Relaxed structures from a DFT study of NH adsorbed on Ru(0001)

They can include metastable forms and reference structures, such as a clean host or a free molecule. Learned potentials proposed many of the starting structures, and made any amorphous part.

A slab (HNRu64), relaxed in rev-vdW-DF2 with the first 32 atoms held:
66
Lattice="10.8425 0 0 -5.4212 9.3898 0 0 0 22.5" pbc="T T F"
Ru 0 1.565 6
Ru 2.711 1.565 6
Ru 5.421 1.565 6
Ru 8.132 1.565 6
Ru -1.355 3.912 6
Ru 1.355 3.912 6
Ru 4.066 3.912 6
Ru 6.777 3.912 6
Ru -2.711 6.26 6
Ru 0 6.26 6
Ru 2.711 6.26 6
Ru 5.421 6.26 6
Ru -4.066 8.607 6
Ru -1.355 8.607 6
Ru 1.355 8.607 6
Ru 4.066 8.607 6
Ru 1.355 0.783 8.138
Ru 4.066 0.783 8.138
Ru 6.777 0.783 8.138
Ru 9.487 0.783 8.138
Ru 0 3.13 8.138
Ru 2.711 3.13 8.138
Ru 5.421 3.13 8.138
Ru 8.132 3.13 8.138
Ru -1.355 5.477 8.138
Ru 1.355 5.477 8.138
Ru 4.066 5.477 8.138
Ru 6.777 5.477 8.138
Ru -2.711 7.825 8.138
Ru 0 7.825 8.138
Ru 2.711 7.825 8.138
Ru 5.421 7.825 8.138
Ru 4.073 8.604 10.233
Ru -0.004 1.559 10.277
Ru 2.727 1.566 10.267
Ru 5.416 1.568 10.266
Ru 8.149 1.558 10.28
Ru -1.35 3.91 10.267
Ru 1.363 3.908 10.268
Ru 4.073 3.898 10.267
Ru 6.783 3.906 10.269
Ru -2.704 6.256 10.267
Ru 0.005 6.257 10.267
Ru 2.714 6.267 10.277
Ru 5.426 6.265 10.282
Ru -4.068 8.601 10.282
Ru -1.347 8.605 10.269
Ru 1.37 8.596 10.28
Ru 1.404 0.809 12.328
Ru 4.067 0.764 12.331
Ru 6.737 0.805 12.325
Ru -0.008 3.111 12.334
Ru 2.704 3.134 12.329
Ru 5.437 3.139 12.331
Ru 8.145 3.109 12.336
Ru 4.067 5.421 12.328
Ru -1.351 5.475 12.328
Ru 1.369 5.494 12.334
Ru 6.766 5.494 12.334
Ru -2.73 7.826 12.334
Ru 0.025 7.824 12.336
Ru 9.489 0.877 12.409
Ru 2.629 7.776 12.409
Ru 5.504 7.777 12.405
N 4.069 8.605 13.54
H 4.065 8.607 14.568

A slab (HNRu64), relaxed in rev-vdW-DF2 with the first 32 atoms held:
66
Lattice="10.8425 0 0 -5.4212 9.3898 0 0 0 22.5" pbc="T T F"
Ru 0 1.565 6
Ru 2.711 1.565 6
Ru 5.421 1.565 6
Ru 8.132 1.565 6
Ru -1.355 3.912 6
Ru 1.355 3.912 6
Ru 4.066 3.912 6
Ru 6.777 3.912 6
Ru -2.711 6.26 6
Ru 0 6.26 6
Ru 2.711 6.26 6
Ru 5.421 6.26 6
Ru -4.066 8.607 6
Ru -1.355 8.607 6
Ru 1.355 8.607 6
Ru 4.066 8.607 6
Ru 1.355 0.783 8.138
Ru 4.066 0.783 8.138
Ru 6.777 0.783 8.138
Ru 9.487 0.783 8.138
Ru 0 3.13 8.138
Ru 2.711 3.13 8.138
Ru 5.421 3.13 8.138
Ru 8.132 3.13 8.138
Ru -1.355 5.477 8.138
Ru 1.355 5.477 8.138
Ru 4.066 5.477 8.138
Ru 6.777 5.477 8.138
Ru -2.711 7.825 8.138
Ru 0 7.825 8.138
Ru 2.711 7.825 8.138
Ru 5.421 7.825 8.138
Ru 2.715 1.551 10.247
Ru -0.005 6.263 10.245
Ru 5.436 6.263 10.247
Ru 0.011 1.562 10.271
Ru 5.421 1.561 10.27
Ru 8.138 1.561 10.263
Ru -1.347 3.914 10.271
Ru 1.362 3.909 10.27
Ru 4.069 3.911 10.269
Ru 6.78 3.915 10.27
Ru -2.704 6.253 10.271
Ru 2.717 6.256 10.27
Ru -4.063 8.606 10.27
Ru -1.346 8.605 10.271
Ru 1.358 8.599 10.271
Ru 4.074 8.6 10.271
Ru 1.36 0.789 12.327
Ru 4.064 0.787 12.327
Ru 6.778 0.783 12.33
Ru 9.483 0.785 12.329
Ru -0.039 3.103 12.337
Ru 5.462 3.106 12.334
Ru 8.132 3.128 12.33
Ru -1.348 5.476 12.327
Ru 6.771 5.477 12.327
Ru -2.711 7.825 12.332
Ru 0.005 7.82 12.327
Ru 5.418 7.817 12.327
Ru 2.715 7.872 12.337
Ru 2.715 3.158 12.406
Ru 1.377 5.465 12.404
Ru 4.044 5.459 12.406
N 2.71 4.696 13.725
H 2.71 4.695 14.75
